Relaxed structures: RaSr2Se3

In RaSr2Se3, a fraction x of the Sr atoms was replaced by Ba. Every composition used one cell of 12 atoms with 4 of these sites, and the atoms and the lattice relaxed.

RaSr2Se3 (P-3m1), relaxed in HSE06:
{"group": "P-3m1", "cell": {"a": 4.559, "c": 11.219}, "sites": [["Ra", "1a", 0, 0, 0], ["Se", "1b", 0, 0, 0.5], ["Se", "2d", "1/3", "2/3", 0.1848], ["Sr", "2d", "1/3", "2/3", 0.6578]]}

Ra2BaSr3Se6 (Cm), relaxed in PBEsol (doubtful: it relaxed to a cell whose proportions differ from the given one's by over 8%):
{"group": "Cm", "cell": {"a": 23.716, "b": 4.547, "c": 7.879, "beta": 109.39}, "sites": [["Ba", "2a", 0.1714, 0, 0.5048], ["Ra", "2a", 0.4975, 0.5, 0.9959], ["Ra", "2a", 0.4997, 0, 0.5013], ["Se", "2a", 0.0885, 0.5, 0.2478], ["Se", "2a", 0.091, 0, 0.7649], ["Se", "2a", 0.2516, 0, 0.2445], ["Se", "2a", 0.2539, 0.5, 0.7613], ["Se", "2a", 0.4064, 0, 0.7369], ["Se", "2a", 0.4085, 0.5, 0.2447], ["Sr", "2a", 0.1711, 0.5, 0.0044], ["Sr", "2a", 0.3295, 0.5, 0.4943], ["Sr", "2a", 0.3309, 0, 0.9993]]}

Ra2BaSr3Se6 (Cm), relaxed in r2SCAN:
{"group": "Cm", "cell": {"a": 24.041, "b": 4.609, "c": 7.988, "beta": 109.4}, "sites": [["Ba", "2a", 0.1714, 0, 0.5048], ["Ra", "2a", 0.4974, 0.5, 0.9959], ["Ra", "2a", 0.4997, 0, 0.5012], ["Se", "2a", 0.0884, 0.5, 0.2475], ["Se", "2a", 0.091, 0, 0.7652], ["Se", "2a", 0.2517, 0, 0.2444], ["Se", "2a", 0.254, 0.5, 0.7617], ["Se", "2a", 0.4063, 0, 0.7367], ["Se", "2a", 0.4084, 0.5, 0.2446], ["Sr", "2a", 0.1711, 0.5, 0.0044], ["Sr", "2a", 0.3297, 0.5, 0.4944], ["Sr", "2a", 0.3308, 0, 0.9993]]}

RaBaSrSe3 (C2/m), relaxed in PBEsol (doubtful: it relaxed to a cell whose proportions differ from the given one's by over 8%):
{"group": "C2/m", "cell": {"a": 23.912, "b": 4.593, "c": 7.962, "beta": 109.43}, "sites": [["Ba", "4i", 0.0811, 0, 0.7494], ["Ra", "4i", 0.2479, 0.5, 0.7445], ["Se", "2a", 0, 0, 0], ["Se", "2d", 0, 0.5, 0.5], ["Se", "4i", 0.1581, 0, 0.4809], ["Se", "4i", 0.1627, 0.5, 0.0064], ["Sr", "4i", 0.0798, 0.5, 0.2446]]}

RaBaSrSe3 (C2/m), relaxed in r2SCAN:
{"group": "C2/m", "cell": {"a": 24.249, "b": 4.658, "c": 8.077, "beta": 109.44}, "sites": [["Ba", "4i", 0.0811, 0, 0.7494], ["Ra", "4i", 0.2479, 0.5, 0.7447], ["Se", "2a", 0, 0, 0], ["Se", "2d", 0, 0.5, 0.5], ["Se", "4i", 0.1581, 0, 0.4807], ["Se", "4i", 0.1627, 0.5, 0.0065], ["Sr", "4i", 0.0799, 0.5, 0.2447]]}

Ra2Ba3SrSe6 (Cm), relaxed in PBEsol (doubtful: it relaxed to a cell whose proportions differ from the given one's by over 8%):
{"group": "Cm", "cell": {"a": 24.113, "b": 4.634, "c": 8.029, "beta": 109.44}, "sites": [["Ba", "2a", 0.1683, 0, 0.5017], ["Ba", "2a", 0.3294, 0.5, 0.4943], ["Ba", "2a", 0.3311, 0, 0.9994], ["Ra", "2a", 0.0004, 0, 0.9987], ["Ra", "2a", 0.0024, 0.5, 0.5041], ["Se", "2a", 0.0884, 0.5, 0.2477], ["Se", "2a", 0.0908, 0, 0.7647], ["Se", "2a", 0.2461, 0, 0.2391], ["Se", "2a", 0.2484, 0.5, 0.7556], ["Se", "2a", 0.4121, 0, 0.7421], ["Se", "2a", 0.4143, 0.5, 0.2509], ["Sr", "2a", 0.1683, 0.5, 0.0017]]}

Ra2Ba3SrSe6 (Cm), relaxed in r2SCAN:
{"group": "Cm", "cell": {"a": 24.463, "b": 4.701, "c": 8.146, "beta": 109.44}, "sites": [["Ba", "2a", 0.1683, 0, 0.5017], ["Ba", "2a", 0.3295, 0.5, 0.4944], ["Ba", "2a", 0.3311, 0, 0.9994], ["Ra", "2a", 0.0004, 0, 0.9988], ["Ra", "2a", 0.0024, 0.5, 0.504], ["Se", "2a", 0.0884, 0.5, 0.2474], ["Se", "2a", 0.0907, 0, 0.7649], ["Se", "2a", 0.246, 0, 0.2388], ["Se", "2a", 0.2483, 0.5, 0.7557], ["Se", "2a", 0.4122, 0, 0.7424], ["Se", "2a", 0.4144, 0.5, 0.2508], ["Sr", "2a", 0.1683, 0.5, 0.0016]]}

RaBa2Se3 (P-3m1), relaxed in HSE06:
{"group": "P-3m1", "cell": {"a": 4.736, "c": 11.61}, "sites": [["Ba", "2d", "1/3", "2/3", 0.6636], ["Ra", "1a", 0, 0, 0], ["Se", "1b", 0, 0, 0.5], ["Se", "2d", "1/3", "2/3", 0.173]]}

RaBa2Se3 (P-3m1), relaxed in PBEsol (doubtful: it relaxed to a cell whose proportions differ from the given one's by over 8%):
{"group": "P-3m1", "cell": {"a": 4.676, "c": 11.463}, "sites": [["Ba", "2d", "1/3", "2/3", 0.6633], ["Ra", "1a", 0, 0, 0], ["Se", "1b", 0, 0, 0.5], ["Se", "2d", "1/3", "2/3", 0.1736]]}

RaBa2Se3 (P-3m1), relaxed in r2SCAN:
{"group": "P-3m1", "cell": {"a": 4.746, "c": 11.635}, "sites": [["Ba", "2d", "1/3", "2/3", 0.6635], ["Ra", "1a", 0, 0, 0], ["Se", "1b", 0, 0, 0.5], ["Se", "2d", "1/3", "2/3", 0.1733]]}
